Relaxed crystal structures

Y3GePo2 (P-3m1), relaxed in r2SCAN+rVV10:
{"group": "P-3m1", "cell": {"a": 4.315, "c": 10.968}, "sites": [["Y", "1a", 0, 0, 0], ["Y", "2d", "1/3", "2/3", 0.3663], ["Ge", "1b", 0, 0, 0.5], ["Po", "2d", "1/3", "2/3", 0.8254]]}

CaY2SbPo2 (P-3m1), relaxed in r2SCAN+rVV10:
{"group": "P-3m1", "cell": {"a": 4.445, "c": 11.068}, "sites": [["Ca", "1a", 0, 0, 0], ["Y", "2d", "1/3", "2/3", 0.3522], ["Sb", "1b", 0, 0, 0.5], ["Po", "2d", "1/3", "2/3", 0.8263]]}

CaY2PPo2 (P-3m1), relaxed in r2SCAN+rVV10:
{"group": "P-3m1", "cell": {"a": 4.254, "c": 10.998}, "sites": [["Ca", "1a", 0, 0, 0], ["Y", "2d", "1/3", "2/3", 0.3697], ["P", "1b", 0, 0, 0.5], ["Po", "2d", "1/3", "2/3", 0.8182]]}

CaY2BiPo2 (P-3m1), relaxed in r2SCAN+rVV10:
{"group": "P-3m1", "cell": {"a": 4.484, "c": 11.087}, "sites": [["Ca", "1a", 0, 0, 0], ["Y", "2d", "1/3", "2/3", 0.3474], ["Bi", "1b", 0, 0, 0.5], ["Po", "2d", "1/3", "2/3", 0.8281]]}

CaLu2BiPo2 (P-3m1), relaxed in r2SCAN+rVV10:
{"group": "P-3m1", "cell": {"a": 4.423, "c": 10.908}, "sites": [["Ca", "1a", 0, 0, 0], ["Lu", "2d", "1/3", "2/3", 0.3501], ["Bi", "1b", 0, 0, 0.5], ["Po", "2d", "1/3", "2/3", 0.8222]]}

Y2MgSbPo2 (P-3m1), relaxed in r2SCAN+rVV10:
{"group": "P-3m1", "cell": {"a": 4.354, "c": 10.951}, "sites": [["Mg", "1a", 0, 0, 0], ["Y", "2d", "1/3", "2/3", 0.3479], ["Sb", "1b", 0, 0, 0.5], ["Po", "2d", "1/3", "2/3", 0.8413]]}

CaLa2SbPo2 (P-3m1), relaxed in r2SCAN+rVV10:
{"group": "P-3m1", "cell": {"a": 4.608, "c": 11.447}, "sites": [["Ca", "1a", 0, 0, 0], ["La", "2d", "1/3", "2/3", 0.3444], ["Sb", "1b", 0, 0, 0.5], ["Po", "2d", "1/3", "2/3", 0.8386]]}

CaY2Po3 (P-3m1), relaxed in PBEsol:
{"group": "P-3m1", "cell": {"a": 4.476, "c": 10.861}, "sites": [["Ca", "1a", 0, 0, 0], ["Y", "2d", "1/3", "2/3", 0.3452], ["Po", "1b", 0, 0, 0.5], ["Po", "2d", "1/3", "2/3", 0.8272]]}

PtPo2 (P-3m1), relaxed in r2SCAN+rVV10:
{"group": "P-3m1", "cell": {"a": 4.164, "c": 5.518}, "sites": [["Pt", "1a", 0, 0, 0], ["Po", "2d", "1/3", "2/3", 0.2563]]}

PtPoTe (P-3m1), relaxed in r2SCAN+rVV10:
{"group": "P-3m1", "cell": {"a": 4.103, "c": 10.796}, "sites": [["Pt", "1a", 0, 0, 0], ["Pt", "1b", 0, 0, 0.5], ["Po", "2d", "1/3", "2/3", 0.1334], ["Te", "2d", "1/3", "2/3", 0.6242]]}

CaLu2PbPo2 (P-3m1), relaxed in PBEsol:
{"group": "P-3m1", "cell": {"a": 4.398, "c": 10.907}, "sites": [["Ca", "1a", 0, 0, 0], ["Lu", "2d", "1/3", "2/3", 0.3528], ["Pb", "1b", 0, 0, 0.5], ["Po", "2d", "1/3", "2/3", 0.8215]]}

NaY2Po3 (P-3m1), relaxed in r2SCAN+rVV10:
{"group": "P-3m1", "cell": {"a": 4.463, "c": 11.311}, "sites": [["Na", "1a", 0, 0, 0], ["Y", "2d", "1/3", "2/3", 0.3362], ["Po", "1b", 0, 0, 0.5], ["Po", "2d", "1/3", "2/3", 0.8235]]}

LaY2SnPo2 (P-3m1), relaxed in r2SCAN+rVV10:
{"group": "P-3m1", "cell": {"a": 4.502, "c": 11.173}, "sites": [["La", "1a", 0, 0, 0], ["Y", "2d", "1/3", "2/3", 0.3572], ["Sn", "1b", 0, 0, 0.5], ["Po", "2d", "1/3", "2/3", 0.8177]]}
